Relaxed surfaces of CaHg2O2 (C2/c)

Miller indices refer to the conventional cell with roughly a = 3.6 Å, b = 6.2 Å, c = 17.7 Å, beta = 106.3°. A slab's termination, or an adsorbate's site, needn't be the most stable one. Unless it was free, the lattice is the bulk crystal's, which may come from another functional.

A (11-1) slab (8 Ca, 16 Hg and 16 O atoms), relaxed in r2SCAN:
40
Lattice="3.5404 0 0 -4.0089 17.245 0 0 0 26.5296" pbc="T T F"
Hg -0.557 3.105 7.452
Hg 2.093 5.517 7.452
O 0.092 1.236 7.772
O 1.444 7.387 7.772
Ca 1.835 0.16 8.696
Ca -0.299 8.463 8.696
O -2.043 9.778 9.598
O -0.43 16.089 9.598
Hg -2.628 11.7 9.74
Hg 0.155 14.168 9.74
Hg 1.171 3.089 10.57
Hg 0.365 5.533 10.57
O 1.817 1.184 10.742
O -0.281 7.439 10.742
Ca 1.517 8.631 11.728
Ca -3.99 17.237 11.728
O -0.22 9.799 12.751
O -2.253 16.069 12.751
Hg -0.837 11.711 12.857
Hg -1.636 14.157 12.857
Hg -0.603 3.088 13.673
Hg 2.139 5.534 13.673
O 0.014 1.176 13.778
O 1.522 7.446 13.778
Ca 1.751 0.009 14.801
Ca -0.215 8.614 14.801
O -1.957 9.806 15.787
O -0.515 16.062 15.787
Hg -2.604 11.712 15.959
Hg 0.131 14.156 15.959
Hg 1.147 3.077 16.79
Hg 0.389 5.545 16.79
O 1.731 1.156 16.932
O -0.195 7.467 16.932
Ca -1.939 8.782 17.833
Ca -0.534 17.085 17.833
O -0.142 9.858 18.757
O -2.331 16.01 18.757
Hg -0.792 11.728 19.078
Hg -1.681 14.14 19.078

A (112) slab (8 Ca, 16 Hg and 16 O atoms), relaxed in r2SCAN:
40
Lattice="3.5616 0 0 -1.9503 19.7482 0 0 0 26.0357" pbc="T T F"
Hg 2.146 3.864 8.334
O 1.903 1.856 8.434
Hg 2.391 6.453 8.682
O -1.023 11.49 8.966
Ca 0.756 9.997 9.093
Hg 2.216 13.478 9.127
O 2.532 8.429 9.172
Ca 0.094 0.535 9.308
Hg 1.862 16.036 9.529
O 1.653 18.007 10.01
O 1.911 0.602 10.879
Hg 1.634 2.566 11.26
O 0.753 9.91 11.387
Hg 1.147 5.03 11.642
Ca 2.542 8.385 11.635
Hg 0.347 11.873 11.746
Ca -0.142 18.253 11.671
O 0.744 6.95 11.986
Hg -0.025 14.355 12.347
O -0.266 16.288 12.838
O 1.644 18.718 13.198
Hg 3.354 0.902 13.689
O 2.585 8.307 14.05
Hg 2.981 3.384 14.29
Ca 0.786 6.872 14.4
Hg 2.182 10.228 14.394
Ca 1.52 16.753 14.364
O 2.575 5.347 14.648
Hg 1.695 12.692 14.776
O 1.418 14.655 15.156
O -0.275 16.998 16.025
Hg -0.484 18.969 16.507
Ca -0.327 14.722 16.728
Hg 1.113 1.779 16.908
Ca 2.573 5.261 16.942
O 0.797 6.829 16.864
O 0.79 3.767 17.069
Hg 0.938 8.804 17.353
O 1.426 13.401 17.602
Hg 1.182 11.394 17.702

A (11-6) slab (12 Ca, 24 Hg and 24 O atoms), relaxed in r2SCAN with the first 30 atoms held:
60
Lattice="3.5616 0 0 -2.1192 22.8258 0 0 0 32.1439" pbc="T T F"
Hg 2.325 4.025 12.992
O 0.603 21.241 13.029
Hg 0.122 7.43 13.181
Ca 2.714 0.663 13.827
O 1.64 10.504 13.809
Ca -0.127 12.076 13.827
O 1.668 13.648 13.845
Hg -0.375 16.722 14.473
O 2.705 2.911 14.625
Hg 0.984 20.127 14.661
O 0.92 0.428 15.35
Hg 0.523 6.038 15.313
Hg 1.882 9.443 15.502
Ca 0.912 2.676 16.148
O -0.162 12.517 16.13
Ca 1.633 14.089 16.148
O -0.134 15.66 16.166
Hg 1.384 18.735 16.794
O 0.904 4.924 16.946
Hg -0.818 22.139 16.982
Hg 2.283 8.051 17.634
O 2.68 2.44 17.671
Hg 0.08 11.455 17.823
Ca 2.672 4.689 18.469
O 1.598 14.53 18.451
Ca -0.169 16.101 18.469
O 1.626 17.673 18.487
Hg -0.418 20.748 19.115
Hg 3.061 1.326 19.303
O 2.663 6.937 19.267
Hg 1.647 11.438 8.643
O 1.693 9.433 9.141
O 1.703 6.482 9.353
Ca -0.086 7.953 9.38
Hg -0.121 13.276 9.86
Hg 1.672 4.724 10.251
O 0.51 19.556 10.929
Hg 1.241 2.219 10.989
Ca 1.677 10.116 11.537
O -0.108 11.69 11.484
O -0.115 8.573 11.557
Ca -1.237 20.991 11.564
Hg 1.663 14.177 11.85
O 0.882 0.562 12.086
Hg 0.023 18.149 12.298
Hg 0.64 10.071 19.886
O 0.912 4.494 20.043
Hg 1.512 13.104 19.962
Ca 1.559 18.123 20.725
O -0.213 19.52 20.667
Ca 0.91 6.722 20.786
O -0.23 16.494 20.972
Hg 0.973 2.634 21.286
O 1.063 8.897 21.438
Hg -0.902 14.85 21.987
O 2.722 6.675 22.398
Hg 2.656 4.592 22.476
Ca -0.723 9.156 22.872
Hg 1.728 12.481 22.871
O 1.135 10.665 23.503

A (11-7) slab (24 Ca, 48 Hg and 48 O atoms), relaxed in r2SCAN with the first 46 atoms held:
120
Lattice="7.1231 0 0 -0.3595 24.9467 0 0 0 27.7621" pbc="T T F"
Hg 1.882 10.853 11.675
Hg 5.443 10.853 11.675
Hg 0.523 7.446 11.804
Hg 4.084 7.446 11.804
O -0.134 17.106 11.757
O 3.428 17.106 11.757
Ca 1.633 15.539 11.886
Ca 5.195 15.539 11.886
O -0.162 13.973 12.014
O 3.4 13.973 12.014
Hg 2.743 23.633 11.968
Hg 6.305 23.633 11.968
Hg 1.384 20.225 12.097
Hg 4.946 20.225 12.097
O 0.92 1.863 12.362
O 4.482 1.863 12.362
Ca 0.912 4.176 12.948
Ca 4.473 4.176 12.948
O 0.904 6.489 13.533
O 4.465 6.489 13.533
Hg 0.08 13.073 13.798
Hg 3.642 13.073 13.798
Hg 2.283 9.666 13.928
Hg 5.844 9.666 13.928
O 1.626 19.326 13.881
O 5.187 19.326 13.881
Ca -0.169 17.759 14.01
Ca 3.393 17.759 14.01
Hg 1.301 0.906 14.091
Hg 4.862 0.906 14.091
O 1.598 16.193 14.138
O 5.16 16.193 14.138
Hg 3.144 22.445 14.221
Hg 6.705 22.445 14.221
O 2.68 4.083 14.486
O 6.241 4.083 14.486
Ca 2.672 6.396 15.071
Ca 6.233 6.396 15.071
O 2.663 8.708 15.657
O 6.225 8.708 15.657
Hg 1.84 15.293 15.922
Hg 5.401 15.293 15.922
O -0.176 21.546 16.005
O 3.386 21.546 16.005
Hg 0.481 11.886 16.051
Hg 4.042 11.886 16.051
O 3.471 12.399 7.56
Hg 2.212 18.903 7.657
O 3.439 9.409 7.779
Ca 5.051 10.947 7.773
Ca 1.871 10.972 7.786
O -0.099 9.818 7.867
Hg 5.316 16.308 7.867
Hg 0.863 15.993 7.969
O 0.062 22.362 8.335
Hg 6.7 20.266 8.412
Hg 0.906 3.839 8.609
O 3.358 22.515 8.555
Hg 4.588 3.923 8.683
Ca 0.453 24.525 8.91
Ca 4.003 24.636 8.955
O 0.845 1.83 9.141
O 4.419 1.908 9.193
Hg 3.605 8.386 9.457
Hg 0.044 8.637 9.479
Ca 3.486 13.402 9.566
O 1.715 14.925 9.616
O 5.287 14.869 9.646
Hg 3.491 17.187 9.665
Hg 2.604 5.648 9.761
Hg 6.275 5.767 9.782
O 1.616 11.791 9.91
O 5.285 11.777 9.893
Ca -0.112 13.403 9.908
Hg 4.51 21.491 9.919
Hg 1.601 21.652 9.866
Hg 6.666 18.223 10.085
O 5.801 24.604 10.239
O 2.2 24.659 10.279
Ca 2.668 2.001 10.851
Ca 6.244 1.977 10.855
O 2.693 4.266 11.431
O 6.27 4.27 11.386
Hg 1.484 3.513 16.102
Hg 4.798 4.024 16.114
Ca 1.595 19.928 16.142
Ca 5.155 19.93 16.135
O -0.219 18.387 16.256
O 3.341 18.373 16.266
Hg 1.36 24.676 16.348
Hg 4.926 24.686 16.352
O 4.405 6.117 16.671
O 0.931 6.255 16.698
Ca 0.848 8.58 17.122
Ca 4.425 8.486 17.178
O 4.44 10.725 17.678
O 0.841 10.798 17.719
Hg 6.627 17.012 17.95
Hg 3.068 16.962 17.954
O 1.603 23.676 18.041
O 5.17 23.682 18.043
Hg 0.114 3.799 18.24
Hg 2.462 14.095 18.222
Hg 6.017 14.185 18.245
Ca -0.186 22.251 18.186
Ca 3.377 22.258 18.184
Hg 2.341 6.275 18.442
O 1.624 20.742 18.504
O 5.177 20.738 18.5
O 2.616 8.422 18.657
O 6.209 8.566 18.809
Ca 2.628 10.71 19.022
Ca 6.161 10.898 19.06
Hg 0.9 18.923 19.149
Hg 4.42 18.927 19.116
Hg 6.261 6.677 19.365
O 3.099 12.765 19.518
Hg 3.922 4.503 19.592
O 6.645 12.921 19.601
O 6.224 4.703 19.862

A (11-1) slab (16 Ca, 32 Hg and 32 O atoms), relaxed in r2SCAN:
80
Lattice="7.1231 0 0 -0.2328 17.2498 0 0 0 27.3051" pbc="T T F"
Ca 0.788 8.271 7.749
O 3.262 16.002 8.04
O 6.828 15.959 8.097
Hg 3.475 14.04 8.278
O 2.477 7.308 8.532
O 6.199 7.276 8.51
Hg -0.076 14.031 8.472
Hg 2.988 5.44 8.997
Hg 6.484 5.375 9.036
Hg 0.357 11.581 9.068
Hg 3.928 11.638 9.059
Ca 5.053 16.945 9.09
Ca 1.508 16.964 9.084
O 0.784 9.636 9.455
Hg 3.37 2.977 9.614
Hg 6.845 2.922 9.657
O 3.539 1.012 10.008
O 7.092 0.967 10.015
O 4.378 9.946 10.022
Ca 2.601 8.524 10.572
Ca 6.063 8.482 10.558
O 1.491 15.936 11.102
O 5.036 15.925 11.11
O 0.756 7.331 11.541
Hg 5.237 13.963 11.535
O 4.305 7.296 11.551
Hg 1.735 13.99 11.555
Hg 1.134 5.418 12.024
Hg 4.691 5.397 12.078
Hg 5.612 11.479 12.099
Ca 3.28 17.103 12.124
Ca 6.839 17.088 12.121
Hg 2.139 11.532 12.187
Hg 1.52 2.949 12.672
Hg 5.084 2.941 12.719
O 2.496 9.627 12.698
O 6.103 9.613 12.677
O 1.747 1.009 13.168
O 5.311 0.995 13.171
Ca 0.714 8.434 13.648
Ca 4.29 8.453 13.657
O 3.257 15.878 14.137
O 6.817 15.892 14.134
O 2.508 7.261 14.607
O 6.024 7.274 14.628
Hg -0.08 13.947 14.586
Hg 3.484 13.939 14.633
Hg 2.865 5.356 15.119
Hg 6.515 5.409 15.206
Hg 0.313 11.49 15.227
Ca 1.491 17.035 15.181
Ca 5.055 17.049 15.184
Hg 3.87 11.47 15.281
Hg 3.269 2.898 15.75
Hg 6.89 2.925 15.771
O 0.699 9.592 15.754
O 4.248 9.557 15.764
O 3.513 0.952 16.203
O 7.091 0.963 16.195
Ca 2.403 8.364 16.733
Ca 6.065 8.405 16.747
O 0.626 6.942 17.283
O 1.465 15.876 17.297
O 5.035 15.921 17.29
Hg 5.282 13.966 17.648
Hg 1.634 13.91 17.691
O 4.22 7.252 17.85
Hg 1.076 5.25 18.246
Hg 4.647 5.307 18.237
Ca 3.263 17.174 18.221
Ca 6.841 17.192 18.215
Hg 2.016 11.448 18.308
Hg 5.643 11.513 18.27
Hg 5.08 2.856 18.833
O 2.527 9.58 18.773
O 5.928 9.612 18.795
Hg 1.528 2.848 19.028
O 5.299 0.929 19.209
O 1.742 0.886 19.265
Ca 4.216 8.617 19.556
